Relaxed structures: P-3m1 HfS2(0001) on Pnma CuSbS2(001)

10 cells of HfS2(0001) on 5 of CuSbS2(001), with [14-50] along [120]; the film is strained by +2.1% and −2.2% in the plane and +0.4% along its normal. The learned potential PET-MAD placed the film on the substrate, for up to three pairs of terminations. DFT then relaxed up to 6 Å on each side of the interface, with the rest of the substrate held and the rest of the film rigid, and the same atoms of each slab alone.

The interface (40 Cu, 40 Hf, 160 S and 40 Sb atoms), relaxed in r2SCAN+rVV10:
280
Lattice="-7.5376 6.0424 0 -3.7688 -12.0849 0 0 0 64" pbc="T T F"
Sb -6.59 -7.59 6.815
Sb -2.821 -7.59 6.815
Sb -6.59 -1.548 6.815
Sb -2.821 -1.548 6.815
Sb -6.59 4.495 6.815
S -10.359 -5.261 7.194
S -6.591 -5.261 7.194
S -2.822 -5.261 7.194
S -6.591 0.781 7.194
S -2.822 0.781 7.194
Cu -4.704 -10.59 8.262
Cu -8.473 -4.547 8.262
Cu -4.704 -4.547 8.262
Cu -8.473 1.495 8.262
Cu -4.704 1.495 8.262
S -4.707 -8.328 8.392
S -8.476 -2.286 8.392
S -4.707 -2.286 8.392
S -0.938 -2.286 8.392
S -4.707 3.757 8.392
S -4.715 -11.32 10.428
S -8.484 -5.277 10.428
S -4.715 -5.277 10.428
S -8.484 0.765 10.428
S -4.715 0.765 10.428
Cu -8.481 -7.557 10.526
Cu -4.712 -7.557 10.526
Cu -8.481 -1.514 10.526
Cu -4.712 -1.514 10.526
Cu -0.943 -1.514 10.526
S -6.595 -8.311 11.585
S -2.827 -8.311 11.585
S -6.595 -2.269 11.585
S -2.827 -2.269 11.585
S -6.595 3.773 11.585
Sb -10.364 -4.672 12.069
Sb -6.595 -4.672 12.069
Sb -2.827 -4.672 12.069
Sb -6.595 1.37 12.069
Sb -2.827 1.37 12.069
Sb -8.48 -7.413 13.902
Sb -4.711 -7.413 13.902
Sb -8.48 -1.37 13.902
Sb -4.711 -1.37 13.902
Sb -0.942 -1.37 13.902
S -4.711 -9.816 14.387
S -8.48 -3.774 14.387
S -4.711 -3.774 14.387
S -8.48 2.269 14.387
S -4.711 2.269 14.387
Cu -10.364 -4.528 15.47
Cu -6.595 -4.528 15.47
Cu -2.827 -4.528 15.47
Cu -6.595 1.515 15.47
Cu -2.827 1.515 15.47
S -6.595 -6.801 15.556
S -2.827 -6.801 15.556
S -6.595 -0.758 15.556
S -2.827 -0.758 15.556
S -6.595 5.284 15.556
S -10.364 -3.78 17.623
S -6.595 -3.78 17.623
S -2.827 -3.78 17.623
S -6.595 2.263 17.623
S -2.827 2.263 17.623
Cu -6.595 -7.549 17.709
Cu -2.827 -7.549 17.709
Cu -6.595 -1.506 17.709
Cu -2.827 -1.506 17.709
Cu -6.595 4.536 17.709
S -8.48 -6.795 18.793
S -4.711 -6.795 18.793
S -8.48 -0.752 18.793
S -4.711 -0.752 18.793
S -0.942 -0.752 18.793
Sb -4.711 -10.434 19.277
Sb -8.48 -4.391 19.277
Sb -4.711 -4.391 19.277
Sb -8.48 1.651 19.277
Sb -4.711 1.651 19.277
Sb -6.595 -7.694 21.11
Sb -2.827 -7.694 21.11
Sb -6.595 -1.651 21.11
Sb -2.827 -1.651 21.11
Sb -6.595 4.391 21.11
S -10.364 -5.29 21.594
S -6.595 -5.29 21.594
S -2.827 -5.29 21.594
S -6.595 0.752 21.594
S -2.827 0.752 21.594
Cu -4.711 -10.579 22.678
Cu -8.48 -4.536 22.678
Cu -4.711 -4.536 22.678
Cu -8.48 1.506 22.678
Cu -4.711 1.506 22.678
S -8.48 -8.305 22.764
S -4.711 -8.305 22.764
S -8.48 -2.263 22.764
S -4.711 -2.263 22.764
S -0.942 -2.263 22.764
S -4.711 -11.327 24.831
S -8.48 -5.284 24.831
S -4.711 -5.284 24.831
S -8.48 0.758 24.831
S -4.711 0.758 24.831
Cu -8.48 -7.557 24.917
Cu -4.711 -7.557 24.917
Cu -8.48 -1.515 24.917
Cu -4.711 -1.515 24.917
Cu -0.942 -1.515 24.917
S -6.595 -8.311 26
S -2.827 -8.311 26
S -6.595 -2.269 26
S -2.827 -2.269 26
S -6.595 3.773 26
Sb -10.364 -4.672 26.485
Sb -6.595 -4.672 26.485
Sb -2.827 -4.672 26.485
Sb -6.595 1.37 26.485
Sb -2.827 1.37 26.485
Sb -8.48 -7.413 28.318
Sb -4.711 -7.413 28.318
Sb -8.48 -1.37 28.318
Sb -4.711 -1.37 28.318
Sb -0.942 -1.37 28.318
S -4.711 -9.816 28.802
S -8.48 -3.774 28.802
S -4.711 -3.774 28.802
S -8.48 2.269 28.802
S -4.711 2.269 28.802
Cu -10.361 -4.535 29.887
Cu -6.594 -4.521 29.904
Cu -2.823 -4.521 29.905
Cu -6.597 1.505 29.884
Cu -2.827 1.5 29.872
S -6.598 -6.795 29.956
S -2.823 -6.795 29.961
S -6.601 -0.767 29.967
S -2.821 -0.769 29.966
S -6.6 5.278 29.969
S -6.645 -9.763 31.971
S -10.34 -3.719 31.994
S -6.598 -3.735 32.027
S -2.785 -3.721 32.025
S -6.613 2.325 31.987
Cu -6.614 -7.503 32.12
Cu -2.785 -7.5 32.123
Cu -6.621 -1.475 32.139
Cu -2.79 -1.456 32.144
Cu -6.617 4.59 32.15
S -4.7 -6.813 33.108
S -4.711 -0.796 33.134
S -8.485 -6.825 33.183
S -8.476 -0.77 33.224
S -0.941 -0.723 33.223
Sb -4.738 -10.448 33.53
Sb -4.742 1.537 33.545
Sb -8.484 -4.486 33.591
Sb -4.684 -4.485 33.566
Sb -8.446 1.576 33.604
S -2.556 -4.629 36.634
S -3.267 -0.972 36.645
S -6.672 0.233 36.621
S -4.395 -10.677 36.746
S -5.176 -7.052 36.701
S -8.56 -5.842 36.731
S -5.951 -3.429 36.668
S -9.33 -2.228 36.675
S -4.004 2.639 36.717
S -7.406 3.852 36.665
Hf -4.571 -5.03 38.133
Hf -1.917 -2.6 38.077
Hf -5.307 -1.398 38.065
Hf -8.703 -0.196 38.075
Hf -6.065 2.23 38.12
Hf -3.804 -8.638 38.162
Hf -7.183 -7.442 38.171
Hf -10.578 -6.25 38.178
Hf -7.965 -3.808 38.161
Hf -2.671 1.008 38.166
S -3.956 -2.996 39.519
S -7.337 -1.77 39.533
S -4.729 0.595 39.549
S -8.117 1.818 39.519
S -5.832 -9.062 39.601
S -3.178 -6.613 39.557
S -6.584 -5.413 39.588
S -9.983 -4.216 39.599
S -1.326 -0.629 39.577
S -5.461 4.216 39.593
S -4.501 -10.666 42.568
S -5.255 -7.041 42.568
S -8.646 -5.832 42.568
S -2.616 -4.624 42.568
S -6.008 -3.415 42.568
S -9.4 -2.207 42.568
S -3.37 -0.998 42.568
S -6.762 0.21 42.568
S -4.124 2.627 42.568
S -7.516 3.836 42.568
Hf -3.888 -8.651 44.005
Hf -7.28 -7.443 44.005
Hf -10.672 -6.234 44.005
Hf -4.641 -5.026 44.005
Hf -8.033 -3.817 44.005
Hf -2.003 -2.609 44.005
Hf -5.395 -1.4 44.005
Hf -8.787 -0.192 44.005
Hf -2.757 1.017 44.005
Hf -6.149 2.225 44.005
S -5.919 -9.056 45.443
S -3.281 -6.639 45.443
S -6.673 -5.43 45.443
S -10.065 -4.222 45.443
S -4.035 -3.013 45.443
S -7.426 -1.805 45.443
S -1.396 -0.596 45.443
S -4.788 0.612 45.443
S -8.18 1.821 45.443
S -5.542 4.238 45.443
S -4.501 -10.666 48.477
S -5.255 -7.041 48.477
S -8.646 -5.832 48.477
S -2.616 -4.624 48.477
S -6.008 -3.415 48.477
S -9.4 -2.207 48.477
S -3.37 -0.998 48.477
S -6.762 0.21 48.477
S -4.124 2.627 48.477
S -7.516 3.836 48.477
Hf -3.888 -8.651 49.915
Hf -7.28 -7.443 49.915
Hf -10.672 -6.234 49.915
Hf -4.641 -5.026 49.915
Hf -8.033 -3.817 49.915
Hf -2.003 -2.609 49.915
Hf -5.395 -1.4 49.915
Hf -8.787 -0.192 49.915
Hf -2.757 1.017 49.915
Hf -6.149 2.225 49.915
S -5.919 -9.056 51.352
S -3.281 -6.639 51.352
S -6.673 -5.43 51.352
S -10.065 -4.222 51.352
S -4.035 -3.013 51.352
S -7.426 -1.805 51.352
S -1.396 -0.596 51.352
S -4.788 0.612 51.352
S -8.18 1.821 51.352
S -5.542 4.238 51.352
S -4.569 -10.669 54.36
S -5.322 -7.044 54.36
S -8.714 -5.835 54.36
S -2.684 -4.627 54.36
S -6.076 -3.418 54.36
S -9.468 -2.21 54.36
S -3.438 -1.001 54.36
S -6.83 0.207 54.36
S -4.192 2.624 54.36
S -7.584 3.833 54.36
Hf -3.959 -8.66 55.797
Hf -7.351 -7.452 55.797
Hf -10.742 -6.243 55.797
Hf -4.712 -5.035 55.797
Hf -8.104 -3.826 55.797
Hf -2.074 -2.618 55.797
Hf -5.466 -1.409 55.797
Hf -8.858 -0.201 55.797
Hf -2.828 1.008 55.797
Hf -6.22 2.216 55.797
S -5.99 -9.059 57.235
S -3.352 -6.642 57.235
S -6.744 -5.433 57.235
S -10.136 -4.225 57.235
S -4.106 -3.016 57.235
S -7.497 -1.808 57.235
S -1.467 -0.599 57.235
S -4.859 0.609 57.235
S -8.251 1.818 57.235
S -5.613 4.235 57.235

The strained slab of P-3m1 HfS2(0001) alone (40 Hf and 80 S atoms), relaxed in r2SCAN+rVV10:
120
Lattice="-7.5376 6.0424 0 -3.7688 -12.0849 0 0 0 33.6" pbc="T T F"
S -4.409 -10.668 6.532
S -5.163 -7.043 6.531
S -8.554 -5.834 6.532
S -2.523 -4.626 6.534
S -5.916 -3.416 6.531
S -9.306 -2.208 6.534
S -3.277 -1 6.532
S -6.671 0.21 6.533
S -4.032 2.626 6.533
S -7.424 3.834 6.534
Hf -3.801 -8.654 7.968
Hf -7.193 -7.447 7.97
Hf -10.586 -6.238 7.97
Hf -4.555 -5.028 7.965
Hf -7.948 -3.823 7.969
Hf -1.919 -2.613 7.97
Hf -5.31 -1.402 7.968
Hf -8.7 -0.197 7.976
Hf -2.671 1.014 7.969
Hf -6.063 2.222 7.972
S -5.832 -9.056 9.404
S -3.195 -6.638 9.405
S -6.584 -5.43 9.404
S -9.977 -4.221 9.404
S -3.948 -3.013 9.403
S -7.339 -1.806 9.405
S -1.309 -0.595 9.406
S -4.701 0.612 9.405
S -8.093 1.822 9.408
S -5.454 4.238 9.405
S -4.495 -10.674 12.403
S -5.248 -7.048 12.403
S -8.64 -5.84 12.403
S -2.61 -4.631 12.403
S -6.002 -3.423 12.403
S -9.394 -2.214 12.403
S -3.364 -1.006 12.403
S -6.756 0.203 12.403
S -4.118 2.62 12.403
S -7.509 3.828 12.403
Hf -3.881 -8.659 13.84
Hf -7.273 -7.45 13.84
Hf -10.665 -6.242 13.84
Hf -4.635 -5.033 13.84
Hf -8.027 -3.825 13.84
Hf -1.997 -2.616 13.84
Hf -5.389 -1.408 13.84
Hf -8.781 -0.199 13.84
Hf -2.751 1.009 13.84
Hf -6.143 2.218 13.84
S -5.913 -9.063 15.277
S -3.274 -6.646 15.277
S -6.666 -5.438 15.277
S -10.058 -4.229 15.277
S -4.028 -3.021 15.277
S -7.42 -1.812 15.277
S -1.39 -0.604 15.277
S -4.782 0.605 15.277
S -8.174 1.813 15.277
S -5.536 4.23 15.277
S -4.495 -10.674 18.312
S -5.248 -7.048 18.312
S -8.64 -5.84 18.312
S -2.61 -4.631 18.312
S -6.002 -3.423 18.312
S -9.394 -2.214 18.312
S -3.364 -1.006 18.312
S -6.756 0.203 18.312
S -4.118 2.62 18.312
S -7.509 3.828 18.312
Hf -3.881 -8.659 19.75
Hf -7.273 -7.45 19.75
Hf -10.665 -6.242 19.75
Hf -4.635 -5.033 19.75
Hf -8.027 -3.825 19.75
Hf -1.997 -2.616 19.75
Hf -5.389 -1.408 19.75
Hf -8.781 -0.199 19.75
Hf -2.751 1.009 19.75
Hf -6.143 2.218 19.75
S -5.913 -9.063 21.187
S -3.274 -6.646 21.187
S -6.666 -5.438 21.187
S -10.058 -4.229 21.187
S -4.028 -3.021 21.187
S -7.42 -1.812 21.187
S -1.39 -0.604 21.187
S -4.782 0.605 21.187
S -8.174 1.813 21.187
S -5.536 4.23 21.187
S -4.562 -10.677 24.195
S -5.316 -7.052 24.195
S -8.708 -5.843 24.195
S -2.678 -4.635 24.195
S -6.07 -3.426 24.195
S -9.462 -2.218 24.195
S -3.432 -1.009 24.195
S -6.824 0.199 24.195
S -4.185 2.616 24.195
S -7.577 3.825 24.195
Hf -3.952 -8.668 25.631
Hf -7.344 -7.459 25.631
Hf -10.736 -6.251 25.631
Hf -4.706 -5.042 25.631
Hf -8.098 -3.834 25.631
Hf -2.068 -2.625 25.631
Hf -5.46 -1.417 25.631
Hf -8.852 -0.208 25.631
Hf -2.822 1 25.631
Hf -6.214 2.209 25.631
S -5.984 -9.066 27.069
S -3.345 -6.649 27.069
S -6.737 -5.441 27.069
S -10.129 -4.232 27.069
S -4.099 -3.024 27.069
S -7.491 -1.815 27.069
S -1.461 -0.607 27.069
S -4.853 0.602 27.069
S -8.245 1.81 27.069
S -5.607 4.227 27.069

The interface (40 Cu, 40 Hf, 160 S and 40 Sb atoms), relaxed in r2SCAN+rVV10:
280
Lattice="-7.5376 6.0424 0 -3.7688 -12.0849 0 0 0 64" pbc="T T F"
S -6.596 -9.741 6.875
S -10.365 -3.698 6.875
S -6.596 -3.698 6.875
S -2.828 -3.698 6.875
S -6.596 2.344 6.875
Cu -6.593 -7.637 7.54
Cu -2.824 -7.637 7.54
Cu -6.593 -1.595 7.54
Cu -2.824 -1.595 7.54
Cu -6.593 4.447 7.54
S -8.477 -6.613 7.966
S -4.709 -6.613 7.966
S -8.477 -0.571 7.966
S -4.709 -0.571 7.966
S -0.94 -0.571 7.966
Sb -4.711 -10.276 8.517
Sb -8.48 -4.234 8.517
Sb -4.711 -4.234 8.517
Sb -8.48 1.808 8.517
Sb -4.711 1.808 8.517
Sb -6.598 -7.644 10.499
Sb -2.829 -7.644 10.499
Sb -6.598 -1.601 10.499
Sb -2.829 -1.601 10.499
Sb -6.598 4.441 10.499
S -10.364 -5.255 10.96
S -6.596 -5.255 10.96
S -2.827 -5.255 10.96
S -6.596 0.787 10.96
S -2.827 0.787 10.96
Cu -4.711 -10.579 12.025
Cu -8.48 -4.536 12.025
Cu -4.711 -4.536 12.025
Cu -8.48 1.506 12.025
Cu -4.711 1.506 12.025
S -8.48 -8.305 12.112
S -4.711 -8.305 12.112
S -8.48 -2.263 12.112
S -4.711 -2.263 12.112
S -0.942 -2.263 12.112
S -4.711 -11.327 14.178
S -8.48 -5.284 14.178
S -4.711 -5.284 14.178
S -8.48 0.758 14.178
S -4.711 0.758 14.178
Cu -8.48 -7.557 14.264
Cu -4.711 -7.557 14.264
Cu -8.48 -1.515 14.264
Cu -4.711 -1.515 14.264
Cu -0.942 -1.515 14.264
S -6.595 -8.311 15.348
S -2.827 -8.311 15.348
S -6.595 -2.269 15.348
S -2.827 -2.269 15.348
S -6.595 3.773 15.348
Sb -10.364 -4.672 15.832
Sb -6.595 -4.672 15.832
Sb -2.827 -4.672 15.832
Sb -6.595 1.37 15.832
Sb -2.827 1.37 15.832
Sb -8.48 -7.413 17.665
Sb -4.711 -7.413 17.665
Sb -8.48 -1.37 17.665
Sb -4.711 -1.37 17.665
Sb -0.942 -1.37 17.665
S -4.711 -9.816 18.149
S -8.48 -3.774 18.149
S -4.711 -3.774 18.149
S -8.48 2.269 18.149
S -4.711 2.269 18.149
Cu -10.364 -4.528 19.233
Cu -6.595 -4.528 19.233
Cu -2.827 -4.528 19.233
Cu -6.595 1.515 19.233
Cu -2.827 1.515 19.233
S -6.595 -6.801 19.319
S -2.827 -6.801 19.319
S -6.595 -0.758 19.319
S -2.827 -0.758 19.319
S -6.595 5.284 19.319
S -10.364 -3.78 21.386
S -6.595 -3.78 21.386
S -2.827 -3.78 21.386
S -6.595 2.263 21.386
S -2.827 2.263 21.386
Cu -6.595 -7.549 21.472
Cu -2.827 -7.549 21.472
Cu -6.595 -1.506 21.472
Cu -2.827 -1.506 21.472
Cu -6.595 4.536 21.472
S -8.48 -6.795 22.555
S -4.711 -6.795 22.555
S -8.48 -0.752 22.555
S -4.711 -0.752 22.555
S -0.942 -0.752 22.555
Sb -4.711 -10.434 23.04
Sb -8.48 -4.391 23.04
Sb -4.711 -4.391 23.04
Sb -8.48 1.651 23.04
Sb -4.711 1.651 23.04
Sb -6.595 -7.694 24.873
Sb -2.827 -7.694 24.873
Sb -6.595 -1.651 24.873
Sb -2.827 -1.651 24.873
Sb -6.595 4.391 24.873
S -10.364 -5.29 25.357
S -6.595 -5.29 25.357
S -2.827 -5.29 25.357
S -6.595 0.752 25.357
S -2.827 0.752 25.357
Cu -4.711 -10.579 26.441
Cu -8.48 -4.536 26.441
Cu -4.711 -4.536 26.441
Cu -8.48 1.506 26.441
Cu -4.711 1.506 26.441
S -8.48 -8.305 26.527
S -4.711 -8.305 26.527
S -8.48 -2.263 26.527
S -4.711 -2.263 26.527
S -0.942 -2.263 26.527
S -4.711 -11.327 28.593
S -8.48 -5.284 28.593
S -4.711 -5.284 28.593
S -8.48 0.758 28.593
S -4.711 0.758 28.593
Cu -8.48 -7.557 28.68
Cu -4.711 -7.557 28.68
Cu -8.48 -1.515 28.68
Cu -4.711 -1.515 28.68
Cu -0.942 -1.515 28.68
S -6.595 -8.28 29.745
S -2.829 -8.308 29.735
S -6.597 -2.241 29.741
S -2.815 -2.225 29.765
S -6.6 3.804 29.771
Sb -10.366 -4.658 30.186
Sb -6.595 -4.617 30.243
Sb -2.842 -4.602 30.223
Sb -6.59 1.414 30.178
Sb -2.816 1.445 30.322
Sb -8.464 -7.318 32.123
Sb -4.681 -7.337 32.102
Sb -8.484 -1.233 32.071
Sb -4.71 -1.165 32.119
Sb -0.952 -1.268 32.266
S -4.693 -3.575 32.634
S -8.508 -3.592 32.728
S -4.874 -9.697 32.764
S -4.54 2.403 32.757
Cu -2.802 -4.574 33.14
Cu -10.451 -4.548 33.117
Cu -6.512 1.504 33.085
Cu -6.588 -4.541 33.172
S -8.444 2.533 33.185
S -6.543 -6.694 33.682
S -2.806 -6.722 33.702
S -6.627 -0.658 33.688
S -10.307 -6.68 33.756
S -2.902 -0.609 33.803
Cu -2.827 1.652 34.137
S -2.734 2.022 36.483
S -3.877 -7.654 36.612
S -10.641 -5.21 36.626
S -4.624 -4.016 36.588
S -8.019 -2.811 36.596
S -1.959 -1.623 36.63
S -5.349 -0.409 36.612
S -8.756 0.812 36.591
S -6.125 3.244 36.599
S -7.29 -6.417 36.652
Hf -5.9 -8.031 38.031
Hf -3.257 -5.628 38.028
Hf -7.398 -0.802 38.033
Hf -1.363 0.398 38.027
Hf -4.768 1.617 38.004
Hf -8.143 2.816 38.047
Hf -9.29 -6.837 38.086
Hf -6.656 -4.408 38.053
Hf -10.051 -3.203 38.061
Hf -3.994 -2.011 38.053
S -4.57 -9.663 39.466
S -7.917 -8.481 39.472
S -5.287 -6.037 39.471
S -8.686 -4.809 39.505
S -2.645 -3.634 39.484
S -6.035 -2.403 39.486
S -9.429 -1.189 39.479
S -3.393 0.03 39.461
S -6.775 1.208 39.47
S -7.558 4.843 39.495
S -3.946 -7.647 42.482
S -7.338 -6.439 42.482
S -10.729 -5.23 42.482
S -4.699 -4.022 42.482
S -8.091 -2.813 42.482
S -2.061 -1.605 42.482
S -5.453 -0.396 42.482
S -8.845 0.812 42.482
S -2.815 2.021 42.482
S -6.207 3.229 42.482
Hf -5.971 -8.049 43.919
Hf -9.363 -6.841 43.919
Hf -3.333 -5.632 43.919
Hf -6.725 -4.424 43.919
Hf -10.116 -3.215 43.919
Hf -4.086 -2.007 43.919
Hf -7.478 -0.798 43.919
Hf -1.448 0.41 43.919
Hf -4.84 1.619 43.919
Hf -8.232 2.827 43.919
S -4.61 -9.662 45.357
S -8.002 -8.454 45.357
S -5.364 -6.037 45.357
S -8.756 -4.828 45.357
S -2.726 -3.62 45.357
S -6.117 -2.411 45.357
S -9.509 -1.203 45.357
S -3.479 0.006 45.357
S -6.871 1.214 45.357
S -7.625 4.839 45.357
S -3.946 -7.647 48.392
S -7.338 -6.439 48.392
S -10.729 -5.23 48.392
S -4.699 -4.022 48.392
S -8.091 -2.813 48.392
S -2.061 -1.605 48.392
S -5.453 -0.396 48.392
S -8.845 0.812 48.392
S -2.815 2.021 48.392
S -6.207 3.229 48.392
Hf -5.971 -8.049 49.829
Hf -9.363 -6.841 49.829
Hf -3.333 -5.632 49.829
Hf -6.725 -4.424 49.829
Hf -10.116 -3.215 49.829
Hf -4.086 -2.007 49.829
Hf -7.478 -0.798 49.829
Hf -1.448 0.41 49.829
Hf -4.84 1.619 49.829
Hf -8.232 2.827 49.829
S -4.61 -9.662 51.266
S -8.002 -8.454 51.266
S -5.364 -6.037 51.266
S -8.756 -4.828 51.266
S -2.726 -3.62 51.266
S -6.117 -2.411 51.266
S -9.509 -1.203 51.266
S -3.479 0.006 51.266
S -6.871 1.214 51.266
S -7.625 4.839 51.266
S -4.013 -7.65 54.274
S -7.405 -6.442 54.274
S -10.797 -5.234 54.274
S -4.767 -4.025 54.274
S -8.159 -2.817 54.274
S -2.129 -1.608 54.274
S -5.521 -0.4 54.274
S -8.913 0.809 54.274
S -2.883 2.017 54.274
S -6.275 3.226 54.274
Hf -6.042 -8.058 55.711
Hf -9.434 -6.85 55.711
Hf -3.403 -5.641 55.711
Hf -6.795 -4.433 55.711
Hf -10.187 -3.224 55.711
Hf -4.157 -2.016 55.711
Hf -7.549 -0.807 55.711
Hf -1.519 0.401 55.711
Hf -4.911 1.61 55.711
Hf -8.303 2.818 55.711
S -4.681 -9.665 57.149
S -8.073 -8.457 57.149
S -5.435 -6.04 57.149
S -8.827 -4.831 57.149
S -2.797 -3.623 57.149
S -6.189 -2.414 57.149
S -9.581 -1.206 57.149
S -3.55 0.003 57.149
S -6.942 1.211 57.149
S -7.696 4.837 57.149
